Relaxed crystal structures

K5AgO2S (P4/mmm), relaxed in r2SCAN+rVV10:
{"group": "P4/mmm", "cell": {"a": 5.166, "c": 9.114}, "sites": [["K", "1a", 0, 0, 0], ["K", "4i", 0, 0.5, 0.2394], ["Ag", "1b", 0, 0, 0.5], ["O", "2g", 0, 0, 0.2803], ["S", "1c", 0.5, 0.5, 0]]}

KAgS (Cmcm), relaxed in r2SCAN+rVV10:
{"group": "Cmcm", "cell": {"a": 6.285, "b": 8.013, "c": 6.13}, "sites": [["Ag", "4a", 0, 0, 0], ["S", "4c", 0, 0.2257, 0.25], ["K", "4c", 0, 0.6295, 0.25]]}

K2S (P-62m), relaxed in r2SCAN+rVV10:
{"group": "P-62m", "cell": {"a": 8.089, "c": 4.719}, "sites": [["K", "3f", 0.2559, 0, 0], ["K", "3g", 0.5807, 0, 0.5], ["S", "2c", "1/3", "2/3", 0], ["S", "1b", 0, 0, 0.5]]}

K6OS2 (P-62m), relaxed in r2SCAN+rVV10:
{"group": "P-62m", "cell": {"a": 7.851, "c": 4.334}, "sites": [["K", "3f", 0.232, 0, 0], ["K", "3g", 0.5965, 0, 0.5], ["S", "2c", "1/3", "2/3", 0], ["O", "1b", 0, 0, 0.5]]}

K12OS5 (P-62m), relaxed in r2SCAN+rVV10:
{"group": "P-62m", "cell": {"a": 7.946, "c": 9.062}, "sites": [["O", "1a", 0, 0, 0], ["S", "1b", 0, 0, 0.5], ["S", "4h", "1/3", "2/3", 0.2425], ["K", "6i", 0.2415, 0, 0.2263], ["K", "3f", 0.5963, 0, 0], ["K", "3g", 0.5718, 0, 0.5]]}

K2S (Amm2), relaxed in r2SCAN+rVV10:
{"group": "Amm2", "cell": {"a": 4.764, "b": 33.039, "c": 7.959}, "sites": [["S", "2b", 0.5, 0, 0], ["S", "4d", 0, 0.0705, 0.4974], ["S", "4d", 0, 0.1442, -0.0066], ["S", "4e", 0.5, 0.2118, 0.4874], ["K", "2a", 0, 0, 0.2541], ["K", "2b", 0.5, 0, 0.5827], ["K", "4d", 0, 0.0556, 0.8737], ["K", "4e", 0.5, 0.0881, 0.2184], ["K", "4d", 0, 0.159, 0.3868], ["K", "4e", 0.5, 0.127, 0.7076], ["K", "4e", 0.5, 0.199, 0.0905], ["K", "4d", 0, 0.227, 0.7658]]}

K2S (P-6), relaxed in r2SCAN+rVV10:
{"group": "P-6", "cell": {"a": 12.515, "c": 4.776}, "sites": [["S", "1a", 0, 0, 0], ["S", "3j", 0.4203, 0.2949, 0], ["S", "3k", 0.1304, 0.4151, 0.5], ["K", "1c", "1/3", "2/3", 0], ["K", "1f", "2/3", "1/3", 0.5], ["K", "3j", 0.4307, 0.0583, 0], ["K", "3j", 0.1639, 0.2791, 0], ["K", "3k", 0.393, 0.4402, 0.5], ["K", "3k", 0.2214, 0.0979, 0.5]]}
